Relaxed crystal structures

Hf4InSnC2 (P-6m2), relaxed in r2SCAN:
{"group": "P-6m2", "cell": {"a": 3.325, "c": 14.58}, "sites": [["In", "1e", "2/3", "1/3", 0], ["Hf", "2h", "1/3", "2/3", 0.1689], ["C", "2g", 0, 0, 0.252], ["Hf", "2i", "2/3", "1/3", 0.3358], ["Sn", "1d", "1/3", "2/3", 0.5]]}

Hf8Tl3PbC4 (Pmm2), relaxed in r2SCAN:
{"group": "Pmm2", "cell": {"a": 3.343, "b": 14.704, "c": 5.789}, "sites": [["Tl", "1a", 0, 0, 0.6667], ["Tl", "1c", 0.5, 0, 0.167], ["Hf", "2g", 0, 0.1684, 0.3339], ["Hf", "2h", 0.5, 0.168, 0.8334], ["C", "2g", 0, 0.2496, 0.0006], ["C", "2h", 0.5, 0.2502, 0.4999], ["Hf", "2g", 0, 0.3317, 0.6689], ["Hf", "2h", 0.5, 0.3319, 0.1649], ["Pb", "1b", 0, 0.5, 0.336], ["Tl", "1d", 0.5, 0.5, 0.8332]]}

Hf2HgC (P63/mmc), relaxed in PBEsol:
{"group": "P6_3/mmc", "cell": {"a": 3.27, "c": 14.546}, "sites": [["Hf", "4f", "1/3", "2/3", 0.085], ["Hg", "2d", "1/3", "2/3", 0.75], ["C", "2a", 0, 0, 0]]}

Hf2HgC (R-3m), relaxed in r2SCAN:
{"group": "R-3m", "cell": {"a": 3.297, "c": 21.919}, "sites": [["Hf", "6c", 0, 0, 0.277], ["Hg", "3b", 0, 0, 0.5], ["C", "3a", 0, 0, 0]]}

HfZr3Tl2C2 (P3m1), relaxed in r2SCAN:
{"group": "P3m1", "cell": {"a": 3.367, "c": 14.952}, "sites": [["C", "1a", 0, 0, 0], ["Hf", "1b", "1/3", "2/3", 0.0784], ["Tl", "1c", "2/3", "1/3", 0.2452], ["Zr", "1b", "1/3", "2/3", 0.4136], ["C", "1a", 0, 0, 0.4959], ["Zr", "1c", "2/3", "1/3", 0.5781], ["Tl", "1b", "1/3", "2/3", 0.7472], ["Zr", "1c", "2/3", "1/3", 0.9158]]}

Hf3TlC2 (P63/mmc), relaxed in PBEsol:
{"group": "P6_3/mmc", "cell": {"a": 3.302, "c": 19.92}, "sites": [["Hf", "2a", 0, 0, 0], ["Hf", "4f", "1/3", "2/3", 0.1257], ["Tl", "2b", 0, 0, 0.25], ["C", "4f", "1/3", "2/3", 0.569]]}

Hf2TlC (R-3m), relaxed in r2SCAN:
{"group": "R-3m", "cell": {"a": 3.335, "c": 22.079}, "sites": [["Hf", "6c", 0, 0, 0.2786], ["Tl", "3b", 0, 0, 0.5], ["C", "3a", 0, 0, 0]]}

HfTaHgC (R3m), relaxed in PBEsol:
{"group": "R3m", "cell": {"a": 3.191, "c": 21.559}, "sites": [["Hf", "3a", 0, 0, 0.2734], ["Ta", "3a", 0, 0, 0.7196], ["Hg", "3a", 0, 0, 0.4954], ["C", "3a", 0, 0, -0.0011]]}

LuHfPbC (P63mc), relaxed in PBEsol:
{"group": "P6_3mc", "cell": {"a": 3.399, "c": 14.989}, "sites": [["C", "2a", 0, 0, 0], ["Hf", "2b", "1/3", "2/3", 0.0753], ["Pb", "2b", "1/3", "2/3", 0.7387], ["Lu", "2b", "1/3", "2/3", 0.4104]]}

Hf8Tl3PbC4 (R-3m), relaxed in r2SCAN:
{"group": "R-3m", "cell": {"a": 3.348, "c": 87.985}, "sites": [["Pb", "3a", 0, 0, 0], ["Hf", "6c", 0, 0, 0.6947], ["C", "6c", 0, 0, 0.3749], ["Hf", "6c", 0, 0, 0.0553], ["Tl", "6c", 0, 0, 0.7499], ["Hf", "6c", 0, 0, 0.4446], ["C", "6c", 0, 0, 0.1249], ["Hf", "6c", 0, 0, 0.8053], ["Tl", "3b", 0, 0, 0.5]]}
